Relaxed structures: Pm-3m BaZrO3(100) on F-43m InP(100)

2 cells of BaZrO3(100) on 2 of InP(100), with [01-1] along [001]; the film is strained by −0.8% and −0.8% in the plane and +0.6% along its normal. The learned potential PET-MAD placed the film on the substrate, for up to three pairs of terminations. DFT then relaxed up to 6 Å on each side of the interface, with the rest of the substrate held and the rest of the film rigid, and the same atoms of each slab alone.

The interface (10 Ba, 16 In, 30 O, 16 P and 10 Zr atoms), relaxed in r2SCAN+rVV10:
82
Lattice="4.162 4.162 0 -4.162 4.162 0 0 0 56" pbc="T T F"
In -0.001 0.005 6.651
P 0.001 2.387 6.858
P 0.001 5.946 6.856
In -2.08 6.242 8.411
In 2.078 6.242 8.412
P -2.088 4.161 9.899
P 2.088 4.16 9.9
In 0 0 11.363
In 0 4.162 11.363
P 0 2.081 12.834
P 0 6.243 12.834
In -2.081 2.081 14.306
In 2.081 2.081 14.306
P -2.081 4.162 15.777
P 2.081 4.162 15.777
In 0 0 17.249
In 0 4.162 17.249
P 0 2.081 18.721
P 0 6.243 18.721
In -2.081 2.081 20.192
In 2.081 2.081 20.192
P -2.081 4.162 21.664
P 2.081 4.162 21.664
In 0 0 23.135
In 0 4.162 23.135
P 0.001 2.094 24.605
P 0.001 6.231 24.605
In -2.081 2.082 26.086
In 2.082 2.082 26.086
P -2.379 4.163 27.594
P 2.381 4.163 27.593
In 0.001 4.161 28.128
O 0.001 4.176 30.258
Zr -2.159 4.177 30.516
Zr 2.162 4.177 30.516
O -2.078 2.094 30.586
O 2.08 2.094 30.586
O 0.001 0.011 30.766
Ba 0.001 2.124 32.526
O -1.925 4.175 32.543
O 1.928 4.175 32.543
Ba 0.002 6.23 32.527
O 0.002 0.037 34.579
Zr -2.072 4.176 34.661
O 0.001 4.15 34.729
Zr 2.075 4.176 34.661
O -2.055 6.256 34.669
O 2.058 6.256 34.668
Ba 0.001 2.094 36.756
O -2.079 4.176 36.756
O 2.083 4.176 36.756
Ba 0.002 6.257 36.756
O 0.002 0.013 38.866
O -2.079 2.094 38.866
O 2.083 2.094 38.866
Zr -2.079 4.176 38.866
O 0.002 4.176 38.866
Zr 2.083 4.176 38.866
Ba 0.001 2.094 40.975
O -2.079 4.176 40.975
O 2.083 4.176 40.975
Ba 0.002 6.257 40.975
O 0.002 0.013 43.085
O -2.079 2.094 43.085
O 2.083 2.094 43.085
Zr -2.079 4.176 43.085
O 0.002 4.176 43.085
Zr 2.083 4.176 43.085
Ba 0.002 2.093 45.163
O -2.079 4.175 45.182
O 2.083 4.175 45.182
Ba 0.001 6.255 45.163
O -0.001 0.006 47.315
O -2.084 2.092 47.315
O 2.079 2.092 47.315
Zr -2.08 4.175 47.338
O -0.001 4.168 47.315
Zr 2.082 4.175 47.338
Ba 0.008 2.096 49.251
Ba 0.008 6.258 49.251
O -2.087 4.17 49.388
O 2.075 4.17 49.388

The strained slab of Pm-3m BaZrO3(100) alone (10 Ba, 30 O and 10 Zr atoms), relaxed in r2SCAN+rVV10:
50
Lattice="4.162 4.162 0 -4.162 4.162 0 0 0 32" pbc="T T F"
O 0.005 0.012 6.571
O -2.071 2.099 6.566
O 2.083 2.098 6.566
Zr -2.079 4.18 6.599
O 0.005 4.184 6.569
Zr 2.081 4.18 6.599
Ba 0.002 2.098 8.524
Ba 0.002 6.266 8.523
O -2.076 4.179 8.592
O 2.086 4.179 8.592
O 0.003 0.054 10.71
O 0.003 4.138 10.709
Zr -2.079 4.181 10.718
Zr 2.082 4.181 10.718
O -2.038 6.261 10.71
O 2.047 6.261 10.71
Ba 0.003 2.1 12.802
O -2.078 4.181 12.802
O 2.084 4.181 12.802
Ba 0.003 6.262 12.802
O 0.003 0.019 14.912
O -2.078 2.1 14.912
O 2.084 2.1 14.912
Zr -2.078 4.181 14.912
O 0.003 4.181 14.912
Zr 2.084 4.181 14.912
Ba 0.003 2.1 17.022
O -2.078 4.181 17.022
O 2.084 4.181 17.022
Ba 0.003 6.262 17.022
O 0.003 0.019 19.132
O -2.078 2.1 19.132
O 2.084 2.1 19.132
Zr -2.078 4.181 19.132
O 0.003 4.181 19.132
Zr 2.084 4.181 19.132
Ba 0.003 2.099 21.21
O -2.078 4.181 21.229
O 2.084 4.181 21.229
Ba 0.003 6.261 21.21
O 0 0.012 23.361
O -2.082 2.097 23.362
O 2.08 2.097 23.362
Zr -2.078 4.18 23.385
O 0 4.174 23.361
Zr 2.084 4.18 23.385
Ba 0.009 2.102 25.298
Ba 0.009 6.264 25.298
O -2.086 4.176 25.434
O 2.076 4.176 25.434

The interface (10 Ba, 16 In, 30 O, 16 P and 10 Zr atoms), relaxed in r2SCAN+rVV10:
82
Lattice="4.162 4.162 0 -4.162 4.162 0 0 0 56" pbc="T T F"
In -0.001 0.005 6.648
P 0.001 2.387 6.856
P 0.001 5.946 6.854
In -2.08 6.242 8.408
In 2.078 6.242 8.409
P -2.088 4.161 9.897
P 2.088 4.16 9.897
In 0 0 11.36
In 0 4.162 11.36
P 0 2.081 12.832
P 0 6.243 12.832
In -2.081 2.081 14.303
In 2.081 2.081 14.303
P -2.081 4.162 15.775
P 2.081 4.162 15.775
In 0 0 17.246
In 0 4.162 17.246
P 0 2.081 18.718
P 0 6.243 18.718
In -2.081 2.081 20.189
In 2.081 2.081 20.189
P -2.081 4.162 21.661
P 2.081 4.162 21.661
In 0 0 23.132
In 0 4.162 23.132
P 0 2.086 24.596
P 0 6.235 24.602
In -2.076 2.08 26.069
In 2.076 2.078 26.07
P -2.364 4.154 27.621
P 2.36 4.157 27.623
In -0.002 4.184 28.238
O -0.012 4.216 30.394
Ba -2.032 2.119 30.535
Ba 2.061 2.129 30.541
O 0.023 0.355 30.591
Zr 0.007 0.11 32.545
O 0.209 6.348 32.482
O 2.068 4.065 32.565
Zr 0.002 4.266 32.602
O -2.061 4.495 32.611
O -0.22 2.227 32.661
O -0.004 0.111 34.718
Ba -2.084 2.204 34.722
Ba 2.075 2.204 34.722
O 0.018 4.334 34.687
Zr 0 0.131 36.807
O 0 2.213 36.807
O -2.081 4.294 36.807
Zr 0 4.293 36.807
O 2.081 4.293 36.807
O 0 6.375 36.807
O 0 0.131 38.917
Ba -2.081 2.212 38.917
Ba 2.081 2.212 38.917
O 0 4.293 38.917
Zr 0 0.131 41.027
O 0 2.213 41.027
O -2.081 4.294 41.027
Zr 0 4.293 41.027
O 2.081 4.293 41.027
O 0 6.375 41.027
O 0 0.131 43.137
Ba -2.081 2.212 43.137
Ba 2.081 2.212 43.137
O 0 4.293 43.137
Zr -0.003 0.13 45.222
O 0.004 2.212 45.229
O -2.08 4.292 45.231
Zr -0.003 4.292 45.222
O 2.082 4.292 45.231
O 0.004 6.374 45.229
O 0.002 0.13 47.348
O 0.002 4.292 47.348
Ba -2.084 2.211 47.417
Ba 2.078 2.211 47.417
Zr -0.003 0.13 49.341
Zr -0.003 4.292 49.341
O 0.005 2.209 49.371
O -2.078 4.289 49.373
O 2.084 4.289 49.373
O 0.005 6.371 49.371

The strained slab of Pm-3m BaZrO3(100) alone (10 Ba, 30 O and 10 Zr atoms), relaxed in r2SCAN+rVV10:
50
Lattice="4.162 4.162 0 -4.162 4.162 0 0 0 32" pbc="T T F"
O -0.056 0.111 6.567
O 0.054 4.279 6.567
Ba -2.089 2.203 6.664
Ba 2.076 2.247 6.664
Zr -0.004 0.129 8.615
O -0.277 2.207 8.639
Zr -0.003 4.291 8.615
O -2.084 4.56 8.61
O 0.272 6.369 8.642
O 2.078 4.012 8.672
O 0.01 0.126 10.765
Ba -2.083 2.204 10.804
Ba 2.078 2.203 10.804
O -0.014 4.286 10.765
Zr -0.002 0.123 12.872
O -0.002 2.205 12.872
O -2.083 4.286 12.872
Zr -0.002 4.286 12.872
O 2.079 4.286 12.872
O -0.002 6.367 12.872
O -0.002 0.123 14.982
Ba -2.083 2.205 14.982
Ba 2.079 2.205 14.982
O -0.002 4.286 14.982
Zr -0.002 0.123 17.092
O -0.002 2.205 17.092
O -2.083 4.286 17.092
Zr -0.002 4.286 17.092
O 2.079 4.286 17.092
O -0.002 6.367 17.092
O -0.002 0.123 19.202
Ba -2.083 2.205 19.202
Ba 2.079 2.205 19.202
O -0.002 4.286 19.202
Zr -0.004 0.122 21.287
O 0.003 2.204 21.293
O -2.082 4.284 21.295
Zr -0.004 4.284 21.287
O 2.08 4.284 21.295
O 0.003 6.366 21.293
O 0.001 0.122 23.413
O 0.001 4.284 23.413
Ba -2.085 2.203 23.482
Ba 2.077 2.203 23.482
Zr -0.005 0.122 25.406
O 0.003 2.201 25.436
O -2.08 4.281 25.438
Zr -0.005 4.284 25.406
O 2.082 4.281 25.438
O 0.003 6.364 25.436

The interface (10 Ba, 16 In, 30 O, 16 P and 10 Zr atoms), relaxed in r2SCAN+rVV10:
82
Lattice="4.162 4.162 0 -4.162 4.162 0 0 0 57.6" pbc="T T F"
P 0.004 6.188 6.726
In -1.606 6.25 8.548
In 1.603 6.253 8.559
P -2.086 4.17 9.96
P 2.081 4.167 9.957
In -0.003 0.025 11.455
In -0.002 4.137 11.451
P 0 2.081 12.919
P 0 6.243 12.919
In -2.081 2.081 14.391
In 2.081 2.081 14.391
P -2.081 4.162 15.862
P 2.081 4.162 15.862
In 0 0 17.334
In 0 4.162 17.334
P 0 2.081 18.805
P 0 6.243 18.805
In -2.081 2.081 20.277
In 2.081 2.081 20.277
P -2.081 4.162 21.749
P 2.081 4.162 21.749
In 0 0 23.22
In 0 4.162 23.22
P 0 2.081 24.692
P 0 6.243 24.692
In -2.048 2.086 26.174
In 2.048 2.086 26.172
P 2.08 4.166 27.65
P -2.078 4.169 27.65
In 0.002 4.585 29.129
In 0.002 7.925 29.122
P -0.043 2.091 30.252
Zr 1.93 6.274 31.947
O -0.039 2.095 31.967
O -2.109 4.191 31.977
O 2.03 4.191 31.977
Zr -2.01 6.274 31.953
O -0.04 6.283 32.353
Ba -0.04 0.071 34.012
O -1.967 2.112 33.989
O 1.886 2.112 33.989
Ba -0.04 4.154 34.007
Zr 2.035 2.113 36.108
O -2.148 4.194 36.11
O 2.067 4.194 36.109
O -0.041 6.25 36.052
Zr 2.046 6.275 36.107
O -0.04 2.141 36.188
O 2.04 2.114 38.206
Ba -0.041 4.195 38.206
Ba 4.121 4.195 38.206
O 2.04 6.276 38.206
O -0.041 2.114 40.316
Zr 2.04 2.114 40.316
O -2.122 4.195 40.316
O 2.04 4.195 40.316
O -0.041 6.276 40.316
Zr 2.04 6.276 40.316
O 2.04 2.114 42.426
Ba -0.041 4.195 42.426
Ba 4.121 4.195 42.426
O 2.04 6.276 42.426
O -0.041 2.114 44.536
Zr 2.04 2.114 44.536
O -2.122 4.195 44.536
O 2.04 4.195 44.536
O -0.041 6.276 44.536
Zr 2.04 6.276 44.536
O 2.041 2.114 46.632
Ba -0.041 4.194 46.613
Ba 4.121 4.194 46.613
O 2.041 6.276 46.632
O -0.043 2.107 48.765
Zr 2.04 2.113 48.788
O -2.126 4.192 48.765
O 2.036 4.192 48.765
O -0.043 6.269 48.765
Zr 2.04 6.275 48.788
Ba -0.034 0.035 50.701
Ba -0.034 4.197 50.701
O 2.032 2.109 50.838
O 2.032 6.271 50.838
